Relaxed surfaces of Hf2PbC (P63/mmc)

Miller indices refer to the conventional cell with roughly a = 3.4 Å, c = 14.7 Å. A slab's termination, or an adsorbate's site, needn't be the most stable one. Unless it was free, the lattice is the bulk crystal's, which may come from another functional.

A (0001) slab with Pb beyond the crystal's formula (C2Hf4Pb3), relaxed in r2SCAN:
9
Lattice="3.3677 0 0 -1.6839 2.9165 0 0 0 29.6226" pbc="T T F"
Pb 1.684 0.972 7.278
Hf 0 1.944 9.95
C 0 0 11.17
Hf 1.684 0.972 12.357
Pb 0 1.944 14.811
Hf 1.684 0.972 17.266
C 0 0 18.452
Hf 0 1.944 19.673
Pb 1.684 0.972 22.344
